Relaxed structures: amorphous Sc0.8Ti0.2O1.6 on 4H-SiC

The learned potential PET-MAD made the insulator by melting and quenching. DFT then relaxed each cell, the stacks only partly.

A periodic stack with two interfaces, and hydrogen caps where the channel is cut (C120H24O76Sc32Si120Ti8), relaxed in r2SCAN:
380
Lattice="9.2284 5.328 0 -9.2284 5.328 0 0 0 46.0864" pbc="T T T"
Si 3.101 5.317 0.02
Si -4.592 7.96 0.029
Si 1.553 2.656 0.054
Si 1.53 7.972 0.084
C -0.002 1.774 0.616
C -4.603 4.434 0.565
C -1.519 4.443 0.585
C 1.569 4.424 0.646
C 4.629 4.421 0.618
C -6.142 7.098 0.634
C -3.067 7.096 0.641
C -0.008 7.08 0.625
C 3.078 7.092 0.626
C 6.132 7.104 0.579
C -1.536 9.759 0.593
C 1.532 9.765 0.619
Si -0.002 1.773 2.512
Si -7.693 4.441 2.512
Si -4.61 4.436 2.482
Si -1.535 4.441 2.493
Si 1.544 4.437 2.524
Si 4.617 4.435 2.51
Si -6.149 7.104 2.52
Si -3.073 7.103 2.521
Si -0.006 7.096 2.514
Si 3.08 7.101 2.514
Si 6.145 7.105 2.484
Si -1.538 9.766 2.497
C -1.538 0.888 3.142
C 1.538 0.888 3.142
C -6.152 3.552 3.142
C -3.076 3.552 3.142
C 0 3.552 3.142
C 3.076 3.552 3.142
C 6.152 3.552 3.142
C -4.614 6.216 3.142
C -1.538 6.216 3.142
C 1.538 6.216 3.142
C 4.614 6.216 3.142
C 0 8.88 3.142
Si -1.538 0.888 5.036
Si 1.538 0.888 5.036
Si -6.152 3.552 5.036
Si -3.076 3.552 5.036
Si 0 3.552 5.036
Si 3.076 3.552 5.036
Si 6.152 3.552 5.036
Si -4.614 6.216 5.036
Si -1.538 6.216 5.036
Si 1.538 6.216 5.036
Si 4.614 6.216 5.036
Si 0 8.88 5.036
C -3.076 1.776 5.666
C 0 1.776 5.666
C 3.076 1.776 5.666
C -7.69 4.44 5.666
C -4.614 4.44 5.666
C -1.538 4.44 5.666
C 1.538 4.44 5.666
C 4.614 4.44 5.666
C 7.69 4.44 5.666
C -3.076 7.104 5.666
C 0 7.104 5.666
C 3.076 7.104 5.666
Si -3.076 1.776 7.554
Si 0 1.776 7.554
Si 3.076 1.776 7.554
Si -7.69 4.44 7.554
Si -4.614 4.44 7.554
Si -1.538 4.44 7.554
Si 1.538 4.44 7.554
Si 4.614 4.44 7.554
Si 7.69 4.44 7.554
Si -3.076 7.104 7.554
Si 0 7.104 7.554
Si 3.076 7.104 7.554
C 0 0 8.178
C -4.614 2.664 8.178
C -1.538 2.664 8.178
C 1.538 2.664 8.178
C 4.614 2.664 8.178
C -6.152 5.328 8.178
C -3.076 5.328 8.178
C 0 5.328 8.178
C 3.076 5.328 8.178
C 6.152 5.328 8.178
C -1.538 7.992 8.178
C 1.538 7.992 8.178
Si 0 0 10.071
Si -4.614 2.664 10.071
Si -1.538 2.664 10.071
Si 1.538 2.664 10.071
Si 4.614 2.664 10.071
Si -6.152 5.328 10.071
Si -3.076 5.328 10.071
Si 0 5.328 10.071
Si 3.076 5.328 10.071
Si 6.152 5.328 10.071
Si -1.538 7.992 10.071
Si 1.538 7.992 10.071
C -3.076 1.776 10.702
C 0 1.776 10.702
C 3.076 1.776 10.702
C -7.69 4.44 10.702
C -4.614 4.44 10.702
C -1.538 4.44 10.702
C 1.538 4.44 10.702
C 4.614 4.44 10.702
C 7.69 4.44 10.702
C -3.076 7.104 10.702
C 0 7.104 10.702
C 3.076 7.104 10.702
H -3.076 1.776 11.772
H 0 1.776 11.772
H 3.076 1.776 11.772
H -7.69 4.44 11.772
H -4.614 4.44 11.772
H -1.538 4.44 11.772
H 1.538 4.44 11.772
H 4.614 4.44 11.772
H 7.69 4.44 11.772
H -3.076 7.104 11.772
H 0 7.104 11.772
H 3.076 7.104 11.772
H -3.076 1.776 15.632
H 0 1.776 15.632
H 3.076 1.776 15.632
H -7.69 4.44 15.632
H -4.614 4.44 15.632
H -1.538 4.44 15.632
H 1.538 4.44 15.632
H 4.614 4.44 15.632
H 7.69 4.44 15.632
H -3.076 7.104 15.632
H 0 7.104 15.632
H 3.076 7.104 15.632
C -3.076 1.776 16.702
C 0 1.776 16.702
C 3.076 1.776 16.702
C -7.69 4.44 16.702
C -4.614 4.44 16.702
C -1.538 4.44 16.702
C 1.538 4.44 16.702
C 4.614 4.44 16.702
C 7.69 4.44 16.702
C -3.076 7.104 16.702
C 0 7.104 16.702
C 3.076 7.104 16.702
Si 0 0 17.333
Si -4.614 2.664 17.333
Si -1.538 2.664 17.333
Si 1.538 2.664 17.333
Si 4.614 2.664 17.333
Si -6.152 5.328 17.333
Si -3.076 5.328 17.333
Si 0 5.328 17.333
Si 3.076 5.328 17.333
Si 6.152 5.328 17.333
Si -1.538 7.992 17.333
Si 1.538 7.992 17.333
C 0 0 19.227
C -4.614 2.664 19.227
C -1.538 2.664 19.227
C 1.538 2.664 19.227
C 4.614 2.664 19.227
C -6.152 5.328 19.227
C -3.076 5.328 19.227
C 0 5.328 19.227
C 3.076 5.328 19.227
C 6.152 5.328 19.227
C -1.538 7.992 19.227
C 1.538 7.992 19.227
Si -3.076 1.776 19.85
Si 0 1.776 19.85
Si 3.076 1.776 19.85
Si -7.69 4.44 19.85
Si -4.614 4.44 19.85
Si -1.538 4.44 19.85
Si 1.538 4.44 19.85
Si 4.614 4.44 19.85
Si 7.69 4.44 19.85
Si -3.076 7.104 19.85
Si 0 7.104 19.85
Si 3.076 7.104 19.85
C -3.076 1.776 21.738
C 0 1.776 21.738
C 3.076 1.776 21.738
C -7.69 4.44 21.738
C -4.614 4.44 21.738
C -1.538 4.44 21.738
C 1.538 4.44 21.738
C 4.614 4.44 21.738
C 7.69 4.44 21.738
C -3.076 7.104 21.738
C 0 7.104 21.738
C 3.076 7.104 21.738
Si -1.538 0.888 22.369
Si 1.538 0.888 22.369
Si -6.152 3.552 22.369
Si -3.076 3.552 22.369
Si 0 3.552 22.369
Si 3.076 3.552 22.369
Si 6.152 3.552 22.369
Si -4.614 6.216 22.369
Si -1.538 6.216 22.369
Si 1.538 6.216 22.369
Si 4.614 6.216 22.369
Si 0 8.88 22.369
C -1.538 0.888 24.262
C 1.538 0.888 24.262
C -6.152 3.552 24.262
C -3.076 3.552 24.262
C 0 3.552 24.262
C 3.076 3.552 24.262
C 6.152 3.552 24.262
C -4.614 6.216 24.262
C -1.538 6.216 24.262
C 1.538 6.216 24.262
C 4.614 6.216 24.262
C 0 8.88 24.262
Si -3.078 1.78 24.903
Si 0.002 1.774 24.895
Si 3.078 1.779 24.879
Si -7.686 4.446 24.885
Si -4.615 4.439 24.892
Si -1.536 4.435 24.898
Si 1.54 4.439 24.919
Si 4.613 4.447 24.907
Si 7.682 4.439 24.902
Si -3.082 7.103 24.892
Si -0.001 7.097 24.882
Si 3.073 7.103 24.893
C 3.084 1.792 26.75
C -3.083 1.796 26.806
C 0.006 1.762 26.799
C -4.623 4.441 26.785
C -1.534 4.428 26.783
C 1.539 4.435 26.847
C 7.665 4.433 26.817
C -7.679 4.461 26.78
C 4.607 4.471 26.815
C -3.1 7.102 26.786
C -0.004 7.094 26.752
C 3.059 7.114 26.786
Si 1.556 2.641 27.42
Si -4.643 2.68 27.414
Si -1.523 2.659 27.42
Si 4.6 2.69 27.39
Si -3.081 5.312 27.403
Si -0.011 5.324 27.446
Si -6.129 5.361 27.401
Si -1.548 7.954 27.377
Si 1.513 8.008 27.351
Si -0.007 10.629 27.382
Si 3.061 5.357 27.471
Si 6.137 5.363 27.462
O -3.034 5.295 29.021
O -6.044 5.558 29.04
O -1.491 7.813 29.013
O 1.451 8.081 28.996
O -0.026 10.515 29.049
O 1.617 2.446 29.071
O -1.464 2.514 29.077
O 4.465 2.797 29.052
O -0.102 5.354 29.075
O 3.103 5.493 29.122
O 6.06 5.496 29.122
O 4.525 7.982 29.071
Sc -1.612 5.901 30.147
Sc -3.122 2.077 30.242
Ti -5.962 7.011 30.164
Sc -0.12 8.721 30.209
Sc 0.153 1.435 30.251
Sc 4.614 4.612 30.347
Sc 2.84 7.321 30.294
O 1.865 1.487 31.34
O -6.096 3.782 31.449
O 4.302 6.396 31.38
O -1.452 1.7 31.547
O 3.741 3.165 31.508
O -4.451 6.211 31.491
O -1.619 7.586 31.458
O -3.134 3.709 31.582
O 1.019 7.532 31.573
O 6.122 4.338 31.831
O 0.123 10.049 31.786
Ti -4.591 4.562 32.224
O -0.794 5.293 32.301
Sc -3.587 7.888 32.493
Ti 1.622 9.177 32.728
Sc -1.304 3.415 32.77
Sc 7.504 5.444 32.782
Ti -0.613 7.053 32.849
Sc 2.402 2.592 33.008
O 0.421 2.583 33.48
Sc 3.903 6.19 33.55
O -6.788 5.235 33.625
O 2.596 4.536 33.721
O 5.906 6.311 33.767
O 3.058 7.988 33.857
O 0.405 8.315 33.947
O -4.028 4.744 34.045
O -2.11 7.531 33.986
O 4.343 2.613 34.243
O -1.77 3.244 34.683
O 8.232 5.564 34.717
Sc -5.721 4.199 35.027
Sc -0.193 2.052 35.35
Sc 3.062 4.011 35.572
O 4.187 5.633 35.64
Sc -0.694 8.922 35.579
Ti -2.827 4.354 35.74
Sc 6.204 5.954 35.697
Ti -3.691 7.757 35.703
O 6.536 3.925 36.066
O 1.581 2.599 36.162
O -3.071 6.163 36.336
O -4.183 3.396 36.443
O -6.176 5.151 36.737
O -0.383 7.319 36.826
O 4.171 2.77 36.879
O -1.713 1.552 37.13
O -1.525 4.327 37.051
O 0.206 9.869 37.09
Sc -6.558 6.849 37.595
Sc -1.48 6.16 37.986
Sc -5.256 4.121 38.241
Sc 0.638 8.289 38.343
Sc -0.575 0.462 38.466
Sc -1.919 3.149 38.688
O 1.13 1.423 38.917
O 2.419 8.653 39.096
O -2.831 7.146 39.207
O -3.522 4.131 39.304
O -5.689 5.758 39.411
O -0.243 6.872 39.473
O -0.448 4.247 39.584
O -0.227 9.579 39.784
O -1.288 1.711 39.955
Sc -3.833 5.867 40.341
Sc 0.41 2.606 40.446
Sc -7.42 4.89 40.519
Sc -1.633 8.167 40.575
Sc -0.088 5.717 41.187
O -2.112 5.941 41.619
O 1.261 1.187 41.829
O -0.323 7.669 41.94
O 1.838 6.026 42.138
O -2.969 8.571 42.108
O 2.04 9.12 42.111
O 0.296 3.75 42.171
O -4.533 6.327 42.194
O 3.104 3.55 42.453
Ti -2.904 6.766 43.101
Sc -6.205 6.877 43.136
Sc 2.872 7.65 43.148
Ti 1.713 4.586 43.247
Sc 4.894 4.198 43.275
Sc -0.077 1.94 43.434
Sc 0.069 8.85 43.393
O -0.037 0.049 44.39
O -1.517 2.635 44.442
O 1.546 2.649 44.446
O 0.343 5.231 44.444
O 3.151 5.282 44.433
O 6.069 5.251 44.417
O -2.963 5.518 44.423
O -4.537 7.876 44.43
O -1.537 7.92 44.413
O 4.375 7.946 44.367
O -6.241 5.446 44.457
O 1.457 7.96 44.51
Si 0.054 5.302 46.048
Si 6.153 5.326 46.033
Si 4.589 7.985 45.985
Si -1.562 2.666 46.063
Si -6.154 5.326 46.058
Si -3.054 5.336 46.061
Si 9.22 5.33 46.076
Si -1.544 7.966 46.072
